Relaxed point defects in Y3Ni2Cu9 (Immm)

Each is one defect in a periodic cell, named by the atoms that it adds and removes. Nearby atoms may have rearranged, and its site needn't be the most stable one. Unless it was free, the lattice is the bulk crystal's, which may come from another functional.

One Y vacancy (Cu36Ni8Y11), relaxed in r2SCAN:
55
Lattice="-6.1138 4.3708 5.9538 -6.1138 4.3708 -5.9538 -16.3035 0 0" pbc="T T T"
Y -22.374 4.363 -5.903
Cu -16.304 5.482 -3.961
Cu -16.344 2.991 -3.895
Cu -12.236 3.184 -3.932
Cu -12.186 5.664 -3.851
Cu -20.535 3.056 -3.828
Cu -7.924 5.657 -3.755
Cu -7.884 3.115 -3.69
Cu -20.647 5.613 -3.706
Cu -6.301 1.655 -2.243
Y -14.269 4.348 -2.193
Y -10.109 4.272 -2.228
Y -18.409 4.395 -2.24
Cu -22.345 4.345 -2.059
Cu -16.334 6.424 -1.615
Cu -12.172 2.32 -1.532
Cu -16.301 2.464 -1.357
Cu -4.172 2.46 -1.444
Cu -24.406 6.157 -1.358
Cu -12.235 6.251 -1.356
Cu -20.375 6.354 -1.302
Y -8.049 0.236 -0.078
Cu -8.063 4.113 -0.096
Cu -16.346 4.585 -0.054
Y -3.958 0.025 0.015
Ni -14.146 2.433 0.015
Ni -10.233 2.521 0.048
Ni -18.413 2.594 -0.009
Ni -6.092 2.644 0.043
Cu -12.173 4.17 -0.021
Cu -20.422 4.338 0.007
Ni -22.42 5.916 -0.025
Ni -10.183 6.035 -0.01
Ni -18.227 6.242 -0.002
Ni -14.384 6.258 0.032
Y -24.488 8.666 -0.015
Cu -16.305 2.538 1.174
Cu -12.261 6.197 1.227
Cu -24.499 6.215 1.335
Cu -20.367 6.39 1.305
Cu -4.001 2.39 1.482
Cu -12.282 2.291 1.591
Cu -8.176 2.419 1.583
Cu -16.221 6.413 1.616
Y -14.279 4.308 2.149
Y -18.324 4.415 2.215
Y -22.392 4.355 2.275
Y -10.24 4.363 2.267
Cu -16.3 2.776 3.667
Cu -8.172 5.711 3.84
Cu -20.331 3.04 3.915
Cu -20.396 5.617 3.851
Cu -8.1 3.188 3.959
Cu -12.294 3.304 3.983
Cu -16.224 5.5 3.97

One Ni vacancy (Cu36Ni7Y12), relaxed in r2SCAN:
55
Lattice="-6.1138 4.3708 5.9538 -6.1138 4.3708 -5.9538 -16.3035 0 0" pbc="T T T"
Cu -16.294 3.081 -3.961
Cu -16.292 5.614 -3.953
Cu -20.456 3.11 -3.865
Cu -12.228 3.149 -3.942
Cu -8.117 5.632 -3.858
Cu -8.117 3.092 -3.848
Cu -20.411 5.644 -3.834
Cu -12.24 5.707 -3.835
Y -18.322 4.35 -2.292
Y -14.286 4.363 -2.272
Y -10.208 4.371 -2.28
Y -22.414 4.418 -2.125
Cu -12.246 2.42 -1.483
Cu -16.299 6.322 -1.461
Cu -16.292 2.429 -1.413
Cu -4.055 2.403 -1.414
Cu -8.163 2.454 -1.374
Cu -12.252 6.289 -1.358
Cu -24.499 6.352 -1.398
Cu -20.349 6.311 -1.349
Y -8.092 0.037 0
Y -0.011 0.003 0
Y -12.328 0.051 0
Ni -18.308 2.592 0
Ni -14.253 2.598 0
Ni -6.09 2.596 0
Ni -10.261 2.652 0
Cu -20.218 4.326 0
Cu -12.248 4.316 0
Cu -16.306 4.385 0
Cu -8.307 4.394 0
Ni -18.297 6.07 0
Ni -14.308 6.115 0
Ni -10.194 6.121 0
Y -16.241 8.724 0
Cu -20.349 6.311 1.349
Cu -16.292 2.429 1.413
Cu -4.055 2.403 1.414
Cu -8.163 2.454 1.374
Cu -12.252 6.289 1.358
Cu -24.499 6.352 1.398
Cu -12.246 2.42 1.483
Cu -16.299 6.322 1.461
Y -22.414 4.418 2.125
Y -18.322 4.35 2.292
Y -14.286 4.363 2.272
Y -10.208 4.371 2.28
Cu -8.117 3.092 3.848
Cu -20.411 5.644 3.834
Cu -12.24 5.707 3.835
Cu -20.456 3.11 3.865
Cu -12.228 3.149 3.942
Cu -8.117 5.632 3.858
Cu -16.294 3.081 3.961
Cu -16.292 5.614 3.953

One Cu vacancy (Cu35Ni8Y12), relaxed in r2SCAN:
55
Lattice="-6.1138 4.3708 5.9538 -6.1138 4.3708 -5.9538 -16.3035 0 0" pbc="T T T"
Cu -16.262 3.051 -3.861
Cu -12.281 3.073 -3.858
Cu -8.124 3.176 -3.928
Cu -16.331 5.565 -3.928
Cu -12.175 5.668 -3.858
Cu -8.193 5.691 -3.861
Cu -20.397 3.062 -3.761
Cu -20.362 5.679 -3.761
Y -10.21 4.339 -2.236
Y -18.322 4.363 -2.185
Y -14.245 4.403 -2.236
Y -6.134 4.379 -2.185
Cu -8.18 2.392 -1.485
Cu -16.275 6.35 -1.485
Cu -16.267 2.43 -1.428
Cu -12.228 2.403 -1.383
Cu -24.492 6.311 -1.428
Cu -12.228 6.339 -1.383
Cu -4.082 2.545 -1.228
Cu -20.373 6.197 -1.228
Y -16.244 0.032 0
Y -4.091 0.021 0
Ni -18.236 2.527 0
Ni -6.246 2.508 0
Ni -14.267 2.565 0
Ni -10.169 2.607 0
Cu -8.175 4.336 0
Cu -16.281 4.406 0
Cu -12.228 4.371 0
Ni -14.287 6.134 0
Ni -22.523 6.215 0
Ni -18.21 6.233 0
Ni -10.188 6.176 0
Y -24.514 8.709 0
Y -20.364 8.72 0
Cu -4.082 2.545 1.228
Cu -20.373 6.197 1.228
Cu -16.267 2.43 1.428
Cu -12.228 2.403 1.383
Cu -24.492 6.311 1.428
Cu -12.228 6.339 1.383
Cu -8.18 2.392 1.485
Cu -16.275 6.35 1.485
Y -10.21 4.339 2.236
Y -18.322 4.363 2.185
Y -14.245 4.403 2.236
Y -6.134 4.379 2.185
Cu -20.397 3.062 3.761
Cu -20.362 5.679 3.761
Cu -16.262 3.051 3.861
Cu -12.281 3.073 3.858
Cu -8.124 3.176 3.928
Cu -16.331 5.565 3.928
Cu -12.175 5.668 3.858
Cu -8.193 5.691 3.861
